Relaxed structures: F-43m TiPtGe(110) on Pnma Ca2Ge(011)

3 cells of TiPtGe(110) on 1 of Ca2Ge(011), with [1-1-2] along [100]; the film is strained by +4.7% and −0.7% in the plane and −1.9% along its normal. The learned potential PET-MAD placed the film on the substrate, for up to three pairs of terminations. DFT then relaxed up to 6 Å on each side of the interface, with the rest of the substrate held and the rest of the film rigid, and the same atoms of each slab alone.

The interface (48 Ca, 57 Ge, 33 Pt and 33 Ti atoms), relaxed in r2SCAN+rVV10:
171
Lattice="7.6155 0 0 0 10.2095 0 0 0 60.48" pbc="T T F"
Ca 3.221 3.78 7.229
Ca 0.574 8.887 7.236
Ca 6.296 1.536 7.932
Ca 5.124 6.643 7.931
Ge 1.701 1.372 8.179
Ge 2.105 6.477 8.178
Ge 5.499 4.047 9.312
Ge 5.92 9.154 9.315
Ca 0.832 4.005 9.361
Ca 2.976 9.109 9.357
Ca 3.775 2.023 10.587
Ca 0.034 7.133 10.591
Ca 0.181 0.772 11.066
Ca 3.627 5.876 11.064
Ca 6.441 3.888 12.209
Ca 4.983 8.993 12.209
Ge 1.877 3.675 12.322
Ge 1.931 8.78 12.322
Ge 5.685 1.345 13.571
Ge 5.738 6.449 13.571
Ca 2.633 1.132 13.685
Ca 1.175 6.237 13.685
Ca 3.948 4.218 14.768
Ca 7.475 9.322 14.768
Ca 0.141 3.081 15.377
Ca 3.667 8.185 15.377
Ca 4.983 1.061 16.459
Ca 6.441 6.166 16.459
Ge 1.931 0.849 16.573
Ge 1.877 5.954 16.573
Ge 5.685 3.623 17.822
Ge 5.738 8.728 17.822
Ca 2.633 3.411 17.936
Ca 1.175 8.515 17.936
Ca 7.475 1.391 19.018
Ca 3.948 6.496 19.018
Ca 3.667 0.254 19.628
Ca 0.141 5.359 19.628
Ca 4.983 3.339 20.71
Ca 6.441 8.444 20.71
Ge 1.931 3.127 20.824
Ge 1.877 8.232 20.824
Ge 5.738 0.796 22.073
Ge 5.685 5.901 22.073
Ca 1.175 0.584 22.187
Ca 2.633 5.689 22.187
Ca 7.475 3.669 23.269
Ca 3.948 8.774 23.269
Ca 3.667 2.532 23.878
Ca 0.141 7.637 23.878
Ca 6.441 0.513 24.961
Ca 4.983 5.617 24.961
Ge 1.877 0.3 25.075
Ge 1.931 5.405 25.075
Ge 5.738 3.075 26.324
Ge 5.685 8.179 26.324
Ca 2.693 8.007 26.366
Ca 1.144 2.844 26.46
Ca 4.042 0.927 27.543
Ca 7.549 5.943 27.545
Ca 3.745 4.816 27.915
Ca 7.604 9.756 27.878
Ge 1.765 7.737 29.057
Ge 2.134 2.864 29.289
Ca 4.644 7.772 29.579
Ca 6.974 2.802 29.773
Ca 2.253 0.125 30.346
Ge 5.548 0.19 30.465
Ge 6.014 5.473 30.872
Ca 1.941 5.534 31.099
Ca 4.256 2.517 31.359
Ca 7.346 8.425 31.383
Ge 6.916 1.091 32.812
Pt 6.814 3.683 32.878
Pt 4.463 7.08 32.926
Ti 4.289 9.605 32.913
Ti 1.613 2.794 33.027
Pt 1.821 0.267 33.08
Ge 1.923 7.829 33.071
Ge 4.154 4.578 33.168
Ti 6.859 6.151 33.19
Pt 5.59 0.288 34.963
Ti 5.508 2.855 35.011
Ge 5.631 7.936 35.035
Ge 3.097 1.11 35.06
Ge 0.519 4.483 35.068
Ti 3.035 6.263 35.071
Ti 0.473 9.621 35.062
Pt 2.953 3.644 35.159
Pt 0.511 7.067 35.157
Pt 1.778 0.263 37.12
Ge 6.872 1.096 37.083
Pt 6.82 3.662 37.102
Ge 4.338 4.517 37.121
Ti 6.801 6.229 37.135
Pt 4.334 7.1 37.107
Ge 1.844 7.923 37.146
Ti 4.297 9.669 37.08
Ti 1.696 2.81 37.153
Pt 5.579 0.274 39.172
Ge 3.074 1.114 39.172
Ti 5.556 2.834 39.171
Pt 3.041 3.677 39.172
Ge 0.535 4.517 39.172
Ti 3.018 6.237 39.171
Pt 0.502 7.08 39.172
Ge 5.612 7.92 39.172
Ti 0.479 9.64 39.171
Pt 1.771 0.274 41.231
Ge 6.882 1.114 41.231
Ti 1.748 2.834 41.23
Pt 6.848 3.677 41.231
Ge 4.343 4.517 41.231
Ti 6.825 6.237 41.23
Pt 4.31 7.08 41.231
Ge 1.805 7.92 41.231
Ti 4.287 9.64 41.23
Pt 5.579 0.274 43.291
Ge 3.074 1.114 43.291
Ti 5.556 2.834 43.289
Pt 3.041 3.677 43.291
Ge 0.535 4.517 43.291
Ti 3.018 6.237 43.289
Pt 0.502 7.08 43.291
Ge 5.612 7.92 43.291
Ti 0.479 9.64 43.289
Ge 6.882 1.114 45.35
Ti 1.748 2.834 45.349
Ge 4.343 4.517 45.35
Ti 6.825 6.237 45.349
Ge 1.805 7.92 45.35
Ti 4.287 9.64 45.349
Pt 1.771 0.274 45.35
Pt 6.848 3.677 45.35
Pt 4.31 7.08 45.35
Pt 5.579 0.274 47.41
Ge 3.074 1.114 47.409
Ti 5.556 2.834 47.408
Pt 3.041 3.677 47.41
Ge 0.535 4.517 47.409
Ti 3.018 6.237 47.408
Pt 0.502 7.08 47.41
Ge 5.612 7.92 47.409
Ti 0.479 9.64 47.408
Pt 1.777 0.277 49.466
Ge 6.888 1.115 49.454
Ti 1.755 2.837 49.456
Pt 6.854 3.68 49.466
Ge 4.349 4.518 49.454
Ti 6.832 6.24 49.456
Pt 4.316 7.084 49.466
Ge 1.811 7.921 49.454
Ti 4.293 9.643 49.456
Pt 5.573 0.26 51.514
Ge 3.103 1.119 51.474
Ti 5.531 2.816 51.516
Pt 3.035 3.663 51.514
Ge 0.565 4.522 51.474
Ti 2.992 6.219 51.516
Pt 0.496 7.066 51.514
Ge 5.642 7.926 51.474
Ti 0.454 9.622 51.516
Pt 1.77 0.262 53.418
Pt 6.847 3.666 53.418
Pt 4.309 7.069 53.418
Ge 6.971 1.15 53.528
Ti 1.679 2.785 53.483
Ge 4.433 4.553 53.528
Ti 6.756 6.188 53.483
Ge 1.894 7.956 53.528
Ti 4.218 9.591 53.483

The strained slab of F-43m TiPtGe(110) alone (33 Ge, 33 Pt and 33 Ti atoms), relaxed in r2SCAN+rVV10:
99
Lattice="7.6155 0 0 0 10.2095 0 0 0 33.6" pbc="T T F"
Ge 7.139 1.141 6.553
Ti 1.879 2.811 6.592
Ge 4.656 4.589 6.614
Ti 6.996 6.242 6.581
Ge 2.098 7.969 6.58
Ti 4.469 9.654 6.579
Pt 2.002 0.293 6.692
Pt 7.08 3.696 6.698
Pt 4.552 7.117 6.695
Pt 5.737 0.263 8.607
Ge 3.28 1.125 8.628
Ti 5.699 2.824 8.599
Pt 3.197 3.667 8.588
Ge 0.74 4.532 8.63
Ti 3.159 6.236 8.593
Pt 0.66 7.07 8.598
Ge 5.821 7.935 8.633
Ti 0.62 9.641 8.596
Pt 1.952 0.278 10.668
Ge 7.068 1.113 10.663
Ti 1.912 2.839 10.655
Pt 7.028 3.68 10.668
Ge 4.527 4.515 10.656
Ti 6.987 6.24 10.66
Pt 4.489 7.082 10.667
Ge 1.989 7.92 10.658
Ti 4.447 9.642 10.664
Pt 5.755 0.276 12.716
Ge 3.25 1.116 12.716
Ti 5.732 2.836 12.715
Pt 3.216 3.679 12.716
Ge 0.711 4.519 12.716
Ti 3.194 6.239 12.715
Pt 0.678 7.082 12.716
Ge 5.788 7.922 12.716
Ti 0.655 9.642 12.715
Pt 1.947 0.276 14.776
Ge 7.058 1.116 14.775
Ti 1.924 2.836 14.774
Pt 7.024 3.679 14.776
Ge 4.519 4.519 14.775
Ti 7.001 6.239 14.774
Pt 4.486 7.082 14.776
Ge 1.981 7.922 14.775
Ti 4.463 9.642 14.774
Pt 5.755 0.276 16.835
Ge 3.25 1.116 16.835
Ti 5.732 2.836 16.834
Pt 3.216 3.679 16.835
Ge 0.711 4.519 16.835
Ti 3.194 6.239 16.834
Pt 0.678 7.082 16.835
Ge 5.788 7.922 16.835
Ti 0.655 9.642 16.834
Pt 1.947 0.276 18.894
Ge 7.058 1.116 18.894
Ti 1.924 2.836 18.893
Pt 7.024 3.679 18.894
Ge 4.519 4.519 18.894
Ti 7.001 6.239 18.893
Pt 4.486 7.082 18.894
Ge 1.981 7.922 18.894
Ti 4.463 9.642 18.893
Pt 5.755 0.276 20.954
Ge 3.25 1.116 20.953
Ti 5.732 2.836 20.953
Pt 3.216 3.679 20.954
Ge 0.711 4.519 20.953
Ti 3.194 6.239 20.953
Pt 0.678 7.082 20.954
Ge 5.788 7.922 20.953
Ti 0.655 9.642 20.953
Pt 1.953 0.279 23.01
Ge 7.064 1.117 22.998
Ti 1.931 2.839 23.001
Pt 7.03 3.682 23.01
Ge 4.525 4.52 22.998
Ti 7.008 6.242 23.001
Pt 4.492 7.085 23.01
Ge 1.987 7.923 22.998
Ti 4.469 9.645 23.001
Ge 3.279 1.121 25.019
Ge 0.741 4.524 25.019
Ge 5.818 7.928 25.019
Pt 5.749 0.262 25.058
Ti 5.707 2.817 25.06
Pt 3.211 3.665 25.058
Ti 3.168 6.221 25.06
Pt 0.672 7.068 25.058
Ti 0.63 9.624 25.06
Pt 1.946 0.264 26.962
Ti 1.855 2.786 27.027
Pt 7.023 3.667 26.962
Ti 6.932 6.19 27.027
Pt 4.484 7.07 26.962
Ti 4.394 9.593 27.027
Ge 7.147 1.152 27.072
Ge 4.609 4.555 27.072
Ge 2.07 7.958 27.072
